Relaxed structures: Pm-3m NiAl(110) on P4/mmm MnPt(110)

4 cells of NiAl(110) on 3 of MnPt(110), with [1-10] along [1-10]; the film is strained by −1.1% and −4.2% in the plane and +2.1% along its normal. The learned potential PET-MAD placed the film on the substrate, for up to three pairs of terminations. DFT then relaxed up to 6 Å on each side of the interface, with the rest of the substrate held and the rest of the film rigid, and the same atoms of each slab alone.

The interface (24 Al, 18 Mn, 24 Ni and 18 Pt atoms), relaxed in r2SCAN+rVV10:
84
Lattice="0 3.9959 0 -10.9465 0 0 0 0 35.84" pbc="T T F"
Pt -9.122 0 6.667
Pt -5.473 0 6.667
Pt -1.824 0 6.667
Mn -7.298 1.998 6.667
Mn -3.649 1.998 6.667
Mn 0 1.998 6.667
Mn -7.298 0 8.665
Mn -3.649 0 8.665
Mn 0 0 8.665
Pt -9.122 1.998 8.665
Pt -5.473 1.998 8.665
Pt -1.824 1.998 8.665
Pt -9.122 0 10.663
Pt -5.473 0 10.663
Pt -1.824 0 10.663
Mn -7.298 1.998 10.663
Mn -3.649 1.998 10.663
Mn 0 1.998 10.663
Pt -1.819 1.976 12.643
Pt -9.109 1.998 12.663
Pt -5.481 1.987 12.661
Mn -10.933 3.983 12.655
Mn -7.296 3.99 12.663
Mn -3.653 3.977 12.653
Mn -3.634 1.946 14.625
Mn -0.003 1.959 14.645
Pt -1.813 3.94 14.627
Pt -9.11 0.005 14.652
Mn -7.285 1.98 14.727
Pt -5.472 3.97 14.654
Pt -1.835 1.875 16.645
Pt -9.177 2.002 16.63
Mn -3.604 3.869 16.623
Pt -5.365 1.936 16.654
Mn -0.027 3.901 16.661
Mn -7.276 3.967 16.715
Al -3.361 1.531 18.725
Ni -1.925 3.555 18.705
Al -0.525 1.497 18.792
Al -8.759 1.35 18.919
Al -6.108 1.399 18.921
Ni -4.77 3.465 18.853
Ni -10.089 3.402 18.963
Ni -7.44 3.356 19.102
Ni -1.957 1.341 20.847
Al -3.301 3.358 20.832
Ni -10.184 1.347 20.914
Ni -4.647 1.341 20.89
Al -0.604 3.358 20.878
Ni -7.417 1.36 20.978
Al -8.81 3.35 21.016
Al -6.018 3.353 20.982
Al -8.798 1.367 23.008
Al -6.029 1.365 22.997
Al -3.301 1.361 22.96
Al -0.592 1.363 22.967
Ni -10.187 3.367 22.996
Ni -7.409 3.371 23.003
Ni -4.647 3.361 22.985
Ni -1.951 3.357 22.965
Al -8.785 3.365 25.046
Al -6.049 3.365 25.046
Al -3.312 3.365 25.046
Al -0.575 3.365 25.046
Ni -10.153 1.366 25.056
Ni -7.416 1.366 25.056
Ni -4.68 1.366 25.056
Ni -1.943 1.366 25.056
Al -8.786 1.366 27.113
Al -6.049 1.366 27.113
Al -3.312 1.366 27.113
Al -0.576 1.366 27.113
Ni -10.154 3.363 27.069
Ni -7.418 3.363 27.069
Ni -4.681 3.363 27.069
Ni -1.944 3.363 27.069
Ni -10.153 1.368 29.079
Ni -7.417 1.368 29.079
Ni -4.68 1.368 29.079
Ni -1.944 1.368 29.079
Al -8.785 3.368 29.244
Al -6.049 3.368 29.244
Al -3.312 3.368 29.244
Al -0.575 3.368 29.244

The strained slab of Pm-3m NiAl(110) alone (24 Al and 24 Ni atoms), relaxed in r2SCAN+rVV10:
48
Lattice="0 3.9959 0 -10.9465 0 0 0 0 24" pbc="T T F"
Al -8.771 1.374 6.723
Al -6.035 1.374 6.723
Al -3.298 1.374 6.723
Al -0.562 1.374 6.723
Ni -10.14 3.372 6.96
Ni -7.403 3.372 6.96
Ni -4.667 3.372 6.96
Ni -1.93 3.372 6.96
Ni -10.14 1.374 8.903
Ni -7.403 1.374 8.903
Ni -4.666 1.374 8.903
Ni -1.93 1.374 8.903
Al -8.771 3.372 8.91
Al -6.035 3.372 8.91
Al -3.298 3.372 8.91
Al -0.561 3.372 8.91
Al -8.771 1.374 10.964
Al -6.035 1.374 10.964
Al -3.298 1.374 10.964
Al -0.561 1.374 10.964
Ni -10.14 3.372 10.954
Ni -7.403 3.372 10.954
Ni -4.666 3.372 10.954
Ni -1.93 3.372 10.954
Ni -10.139 1.374 13.031
Ni -7.403 1.374 13.031
Ni -4.666 1.374 13.031
Ni -1.929 1.374 13.031
Al -8.772 3.373 13.022
Al -6.035 3.373 13.022
Al -3.298 3.373 13.022
Al -0.562 3.373 13.022
Ni -10.14 3.371 15.045
Ni -7.404 3.371 15.045
Ni -4.667 3.371 15.045
Ni -1.931 3.371 15.045
Al -8.772 1.374 15.089
Al -6.035 1.374 15.089
Al -3.299 1.374 15.089
Al -0.562 1.374 15.089
Ni -10.14 1.376 17.055
Ni -7.403 1.376 17.055
Ni -4.667 1.376 17.055
Ni -1.93 1.376 17.055
Al -8.772 3.376 17.22
Al -6.035 3.376 17.22
Al -3.298 3.376 17.22
Al -0.562 3.376 17.22
